Relaxed point defects in AlP (P63mc)

Each is one defect in a periodic cell, named by the atoms that it adds and removes. Nearby atoms may have rearranged, and its site needn't be the most stable one. Unless it was free, the lattice is the bulk crystal's, which may come from another functional.

Si in place of one P atom (Al24P23Si, charge +3), relaxed in r2SCAN+rVV10:
48
Lattice="7.7212 0 -6.3417 -3.8606 6.6868 -6.3417 3.8606 6.6868 6.3417" pbc="T T T"
Al 3.849 4.427 -9.447
Al 1.532 7.578 -9.355
Al 5.88 7.65 -9.246
P 3.839 4.447 -7.103
P 1.944 7.804 -7.105
P 5.774 7.784 -6.971
Al 1.906 5.548 -6.35
Al 5.762 5.515 -6.3
Al 3.845 8.937 -6.299
Al 7.718 8.923 -6.273
Al 5.813 12.301 -6.289
P -0.213 8.988 -4.052
P 3.831 2.249 -4.008
P 1.867 5.548 -3.991
P -2.027 5.611 -4.001
P 5.775 5.513 -3.939
P 3.771 8.891 -3.945
P 7.679 8.883 -3.911
P 5.782 12.201 -3.934
Al -0.086 4.438 -3.266
Al 3.807 4.459 -3.162
Al 1.88 7.727 -3.137
Al 5.727 7.772 -3.146
Al 9.603 7.823 -3.066
Al 3.809 11.106 -3.135
Al 0.024 11.181 -3.11
Al 7.634 4.588 -2.902
P 1.979 1.056 -0.916
P -0.055 4.538 -0.918
P 3.823 4.462 -0.808
P 1.885 7.834 -0.803
P 5.778 7.79 -0.788
P -0.043 11.128 -0.766
P 3.828 11.144 -0.778
P 9.745 7.848 -0.691
P 7.707 4.503 -0.635
Al 0.202 2.354 -0.179
Al 3.829 2.227 -0.105
Al 1.879 5.589 -0.127
Al 5.717 5.586 0.019
Al 3.844 8.91 -0.036
Al 7.724 8.897 -0.032
Al 1.892 12.258 -0.033
Si 1.344 3.034 2.007
P 1.878 5.404 2.278
P 3.793 8.858 2.335
P 5.769 5.549 2.368
Al 5.75 7.785 3.089

Si in place of one P atom (Al24P23Si, charge +2, atomic moments summing to 1.3 μB), relaxed in r2SCAN+rVV10:
48
Lattice="7.7212 0 -6.3417 -3.8606 6.6868 -6.3417 3.8606 6.6868 6.3417" pbc="T T T"
Al 1.785 7.705 -9.459
P 3.845 4.445 -7.131
P 1.923 7.789 -7.114
P 5.789 7.806 -7.104
Al 5.767 5.559 -6.358
Al 1.922 5.549 -6.337
Al 3.853 8.914 -6.331
Al 5.799 12.242 -6.347
P 3.846 2.238 -3.979
Si 7.708 2.201 -3.988
P -1.939 5.568 -3.968
P 1.938 5.58 -3.964
P 5.783 5.57 -3.989
P 0.034 8.943 -3.977
P 3.865 8.917 -3.969
P 7.722 8.911 -3.959
P 5.792 12.227 -3.978
Al 0.016 4.454 -3.196
Al 3.855 4.459 -3.167
Al 1.946 7.795 -3.161
Al 5.793 7.808 -3.164
Al 0.027 11.149 -3.15
Al 3.847 11.128 -3.154
Al 7.72 11.128 -3.155
Al 7.746 4.627 -3.122
Al -1.779 7.742 -3.101
P 1.947 1.099 -0.794
P -0.003 4.493 -0.808
P 3.86 4.456 -0.804
P 7.712 4.454 -0.785
P 1.921 7.801 -0.797
P 5.774 7.79 -0.802
P 9.613 7.78 -0.801
P 0.001 11.141 -0.786
P 3.856 11.135 -0.791
Al -0.013 2.236 -0.19
Al 3.859 2.245 -0.007
Al 1.946 5.579 -0.021
Al 5.773 5.573 -0.002
Al 0.016 8.924 0.011
Al 3.855 8.908 -0.008
Al 7.693 8.906 -0.012
Al 1.932 12.244 -0.005
P 1.982 5.576 2.354
P 5.804 5.57 2.368
P 3.867 8.915 2.367
Al 1.935 7.805 3.152
Al 5.778 7.786 3.163

Si in place of one P atom (Al48P47Si, charge -1), relaxed in r2SCAN+rVV10:
96
Lattice="0 0 12.6834 11.5818 6.6868 0 0 13.3735 0" pbc="T T T"
Al 1.916 5.567 0.009
Al 5.787 5.57 0.009
Al 9.651 5.588 0.012
Al 0 8.922 0.009
Al 3.862 8.916 0.012
Al 7.735 8.907 0.009
Al 1.935 12.274 0.008
Al 5.798 12.257 0.01
Al 9.667 12.256 0.012
Al 3.851 15.593 0.013
Al 7.722 15.604 0.008
Si 0.001 2.23 2.374
P 1.931 5.602 2.381
P 5.783 5.569 2.383
P 0 8.924 2.384
P 3.862 8.915 2.385
P 7.695 8.905 2.381
P 1.956 12.242 2.381
P 5.797 12.256 2.384
P 9.648 12.29 2.385
P 3.885 15.591 2.385
P 7.72 15.606 2.38
P 9.631 18.931 2.385
Al 3.842 4.45 3.161
Al 1.932 7.812 3.172
Al 5.78 7.799 3.172
Al 9.645 7.8 3.18
Al 3.868 11.136 3.172
Al 7.734 11.136 3.162
Al 0.001 11.162 3.162
Al 11.578 11.152 3.18
Al 1.933 14.482 3.18
Al 5.8 14.486 3.171
Al 9.645 14.501 3.171
Al 7.713 17.825 3.171
P 3.856 4.454 5.545
P 7.728 11.144 5.545
P -0.001 11.151 5.545
P 7.717 4.457 5.552
P 1.932 7.81 5.554
P 5.785 7.799 5.553
P 9.633 7.789 5.569
P 3.868 11.14 5.553
P 11.58 11.169 5.569
P 1.951 14.478 5.57
P 5.797 14.485 5.552
P 9.651 14.495 5.552
Al 0.002 2.23 6.31
Al 1.931 5.578 6.346
Al 5.785 5.569 6.345
Al 0.001 8.925 6.345
Al 7.72 8.914 6.346
Al 1.936 12.258 6.346
Al 5.8 12.256 6.345
Al 7.723 15.604 6.349
Al 9.649 5.572 6.351
Al 3.863 8.916 6.354
Al 9.654 12.266 6.352
Al 3.866 15.6 6.351
P 0 2.23 8.698
P 3.869 2.235 8.724
P 1.939 5.579 8.719
P 5.79 5.573 8.724
P 0 8.916 8.724
P 3.86 8.916 8.733
P 7.711 8.922 8.719
P 1.931 12.248 8.718
P 5.79 12.26 8.724
P 9.641 12.265 8.724
P 7.721 15.604 8.726
P 9.652 18.936 8.724
Al 3.858 4.459 9.526
Al 7.719 4.459 9.523
Al 1.927 7.8 9.525
Al 5.791 7.8 9.524
Al 9.645 7.8 9.496
Al 0 11.144 9.526
Al 3.859 11.146 9.524
Al 7.718 11.144 9.526
Al 11.58 11.15 9.496
Al 1.932 14.484 9.496
Al 5.789 14.488 9.524
Al 9.65 14.489 9.523
P 3.855 4.454 11.899
P 7.72 4.459 11.895
P 1.93 7.804 11.898
P 5.79 7.8 11.897
P 9.645 7.796 11.854
P 3.863 11.143 11.897
P 7.727 11.143 11.899
P 0 11.151 11.898
P 11.58 11.154 11.855
P 1.938 14.485 11.855
P 5.792 14.487 11.896
P 9.651 14.49 11.895
Al 0.001 2.229 12.672

Si in place of one P atom (Al48P47Si, charge +1, atomic moments summing to 0.9 μB), relaxed in r2SCAN+rVV10:
96
Lattice="0 0 12.6834 11.5818 6.6868 0 0 13.3735 0" pbc="T T T"
Al 5.797 5.577 0.003
Si 11.565 8.904 2.302
P 3.854 2.235 2.361
P 1.924 5.566 2.365
P 5.786 5.574 2.378
P 9.657 5.577 2.377
P 3.858 8.914 2.372
P 7.721 8.927 2.378
P 1.92 12.237 2.357
P 5.779 12.266 2.373
P 9.627 12.264 2.362
P 7.717 15.605 2.372
P 11.578 15.597 2.373
Al 3.859 4.462 3.179
Al 7.715 4.463 3.182
Al 1.926 7.811 3.178
Al 5.79 7.8 3.183
Al 3.868 11.138 3.181
Al 7.705 11.151 3.182
Al 11.559 11.248 3.238
Al 2.018 14.419 3.228
Al 5.796 14.487 3.178
Al 9.649 14.502 3.181
Al 11.573 17.823 3.182
Al 9.583 7.772 3.277
P 3.861 4.465 5.545
P 7.719 4.462 5.55
P 1.927 7.806 5.545
P 3.856 11.145 5.548
P 7.711 11.149 5.548
P 5.789 14.491 5.545
P 9.646 14.492 5.547
P 11.577 17.828 5.549
P 5.788 7.802 5.55
P 9.627 7.794 5.61
P 11.575 11.156 5.579
P 1.937 14.486 5.57
Al 3.874 2.244 6.346
Al 1.942 5.584 6.35
Al 3.859 8.915 6.347
Al 1.925 12.246 6.348
Al 5.784 12.264 6.348
Al 7.718 15.608 6.347
Al 11.579 15.599 6.349
Al 5.792 5.577 6.351
Al 7.698 8.931 6.369
Al 11.577 8.914 6.351
Al 9.63 12.27 6.353
Al 9.649 18.928 6.365
P 0.006 2.232 8.714
P 3.875 2.238 8.71
P 1.943 5.58 8.714
P 5.795 5.575 8.723
P 0.002 8.914 8.721
P 3.863 8.916 8.719
P 7.713 8.922 8.732
P 1.93 12.248 8.712
P 5.788 12.264 8.719
P 9.64 12.265 8.716
P 7.724 15.607 8.719
P 9.654 18.939 8.729
Al 0.002 4.475 9.477
Al 3.864 4.462 9.515
Al 7.72 4.458 9.521
Al 1.932 7.806 9.515
Al 5.788 7.8 9.522
Al 9.65 7.802 9.496
Al 0 11.139 9.518
Al 3.863 11.142 9.512
Al 7.715 11.149 9.518
Al 1.948 14.482 9.474
Al 5.797 14.49 9.512
Al 9.651 14.492 9.514
P 0.006 4.493 11.84
P 1.966 14.474 11.837
P 3.868 4.46 11.891
P 7.729 4.466 11.896
P 1.936 7.806 11.891
P 5.8 7.804 11.897
P 9.654 7.804 11.87
P 0 11.144 11.892
P 3.868 11.143 11.888
P 7.72 11.145 11.892
P 5.806 14.492 11.888
P 9.656 14.49 11.889
Al 0.046 2.252 12.565
Al 1.933 5.575 12.667
Al 9.661 5.586 12.68
Al 0.004 8.915 12.681
Al 3.867 8.916 12.68
Al 7.736 8.918 12.681
Al 1.935 12.259 12.657
Al 5.794 12.264 12.68
Al 9.655 12.256 12.663
Al 3.87 15.601 12.661
Al 7.733 15.609 12.68

Si in place of one P atom (Al48P47Si, atomic moments summing to 0.4 μB), relaxed in r2SCAN+rVV10:
96
Lattice="0 0 12.6834 11.5818 6.6868 0 0 13.3735 0" pbc="T T T"
Al 5.791 12.255 -0.001
Al 11.58 15.601 0
Si 11.531 8.914 2.327
P 1.972 5.612 2.366
P 5.803 5.574 2.373
P 0.006 8.917 2.376
P 3.863 8.938 2.37
P 7.715 8.904 2.372
P 9.684 12.231 2.374
P 1.918 12.286 2.37
P 5.803 12.255 2.375
P 3.884 15.611 2.367
P 7.725 15.576 2.372
P 9.629 18.905 2.367
Al 0.086 4.494 3.217
Al 3.876 4.468 3.168
Al 9.627 7.743 3.199
Al 1.943 7.825 3.174
Al 5.787 7.805 3.168
Al 7.741 11.128 3.169
Al 3.865 11.161 3.171
Al 1.997 14.498 3.231
Al 5.803 14.476 3.175
Al 9.667 14.472 3.171
Al 7.716 17.803 3.17
Al 11.573 17.834 3.168
P 3.859 4.46 5.543
P 1.928 7.806 5.548
P 5.781 7.8 5.543
P 3.858 11.148 5.543
P 7.719 11.141 5.543
P 5.788 14.484 5.548
P 9.649 14.488 5.544
P 7.712 17.823 5.545
P 11.576 17.83 5.543
P 0.007 4.477 5.576
P 9.626 7.783 5.573
P 1.937 14.487 5.581
Al 5.789 5.573 6.341
Al 3.857 8.918 6.342
Al 7.707 8.914 6.346
Al 11.563 8.917 6.33
Al 1.924 12.247 6.346
Al 5.791 12.256 6.343
Al 9.643 12.264 6.344
Al 7.718 15.599 6.345
Al 11.579 15.603 6.344
Al 9.642 18.932 6.348
Al 3.87 2.238 6.351
Al 1.941 5.582 6.355
P 3.869 2.237 8.718
P 1.944 5.581 8.72
P 5.794 5.575 8.717
P 3.86 8.92 8.717
P 7.709 8.923 8.714
P 11.575 8.916 8.703
P 1.928 12.251 8.715
P 5.791 12.259 8.718
P 9.642 12.264 8.713
P 7.721 15.599 8.719
P 11.58 15.602 8.719
P 9.65 18.93 8.715
Al 1.931 1.114 9.482
Al 0 4.467 9.482
Al 3.866 4.461 9.518
Al 1.93 7.807 9.514
Al 5.787 7.802 9.514
Al 9.637 7.792 9.48
Al 3.86 11.146 9.514
Al 7.72 11.145 9.518
Al 5.791 14.486 9.514
Al 9.651 14.487 9.517
Al 7.717 17.827 9.514
Al 11.579 17.828 9.517
P 0.002 4.47 11.844
P 9.629 7.785 11.839
P 1.934 14.483 11.847
P 3.859 4.455 11.891
P 1.926 7.801 11.887
P 5.785 7.8 11.889
P 3.856 11.146 11.889
P 7.72 11.141 11.893
P 5.785 14.483 11.888
P 9.649 14.482 11.893
P 7.714 17.822 11.887
P 11.579 17.83 11.892
Al 11.564 8.911 12.609
Al 3.849 2.222 12.671
Al 1.925 5.569 12.673
Al 5.791 5.57 12.681
Al 9.643 5.573 12.674
Al 3.857 8.917 12.678
Al 7.726 8.906 12.678
Al 9.663 12.247 12.677
Al 1.925 12.271 12.671
Al 7.717 15.595 12.68
